Relaxed crystal structures

Nb5Te4 (I4/m), no spin, relaxed in r2SCAN:
{"group": "I4/m", "cell": {"a": 10.246, "c": 4.1}, "sites": [["Nb", "8h", 0.3325, 0.4012, 0], ["Nb", "2a", 0, 0, 0], ["Te", "8h", 0.0692, 0.2789, 0]]}

Nb4MoTe4 (I4/m), relaxed in r2SCAN:
{"group": "I4/m", "cell": {"a": 10.047, "c": 4.254}, "sites": [["Nb", "8h", 0.3363, 0.4021, 0], ["Mo", "2a", 0, 0, 0], ["Te", "8h", 0.0662, 0.2751, 0]]}

Nb4WTe4 (I4/m), relaxed in r2SCAN:
{"group": "I4/m", "cell": {"a": 10.06, "c": 4.24}, "sites": [["Nb", "8h", 0.3362, 0.4018, 0], ["W", "2a", 0, 0, 0], ["Te", "8h", 0.0659, 0.2759, 0]]}

Nb4TcTe4 (I4/m), relaxed in r2SCAN:
{"group": "I4/m", "cell": {"a": 9.879, "c": 4.253}, "sites": [["Nb", "8h", 0.3341, 0.3974, 0], ["Tc", "2a", 0, 0, 0], ["Te", "8h", 0.0624, 0.277, 0]]}

TaNb4Te4 (I4/m), relaxed in r2SCAN:
{"group": "I4/m", "cell": {"a": 10.235, "c": 4.09}, "sites": [["Nb", "8h", 0.3318, 0.4003, 0], ["Ta", "2a", 0, 0, 0], ["Te", "8h", 0.0685, 0.2794, 0]]}

TiNb4Te4 (I4/m), relaxed in r2SCAN:
{"group": "I4/m", "cell": {"a": 10.34, "c": 3.689}, "sites": [["Nb", "8h", 0.311, 0.3787, 0], ["Ti", "2a", 0, 0, 0], ["Te", "8h", 0.0604, 0.2828, 0]]}

Nb4VTe4 (I4/m), relaxed in r2SCAN:
{"group": "I4/m", "cell": {"a": 10.08, "c": 4.104}, "sites": [["Nb", "8h", 0.3344, 0.4011, 0], ["V", "2a", 0, 0, 0], ["Te", "8h", 0.0674, 0.2764, 0]]}

CrNb4Te4 (I4/m), relaxed in r2SCAN:
{"group": "I4/m", "cell": {"a": 9.945, "c": 4.228}, "sites": [["Nb", "8h", 0.3371, 0.4024, 0], ["Cr", "2a", 0, 0, 0], ["Te", "8h", 0.0657, 0.2723, 0]]}

TaNb4Te4 (I4/m), no spin, relaxed in r2SCAN:
{"group": "I4/m", "cell": {"a": 10.393, "c": 3.69}, "sites": [["Nb", "8h", 0.3129, 0.3832, 0], ["Ta", "2a", 0, 0, 0], ["Te", "8h", 0.0629, 0.2847, 0]]}

TaNb4Te4 (P-1), relaxed in r2SCAN:
{"group": "P-1", "cell": {"a": 7.483, "b": 7.812, "c": 7.627, "alpha": 74.38, "beta": 105.31, "gamma": 94.11}, "sites": [["Nb", "2i", 0.2557, 0.9329, 0.1098], ["Nb", "2i", 0.0611, 0.2723, 0.9089], ["Nb", "2i", 0.3073, 0.9263, 0.5709], ["Nb", "2i", 0.0693, 0.3005, 0.4695], ["Ta", "2i", -0.0081, 0.0137, 0.2727], ["Te", "2i", 0.3306, 0.2313, 0.2751], ["Te", "2i", 0.7936, 0.3504, 0.109], ["Te", "2i", 0.6389, 0.8159, 0.209], ["Te", "2i", 0.2429, 0.6332, 0.4164]]}
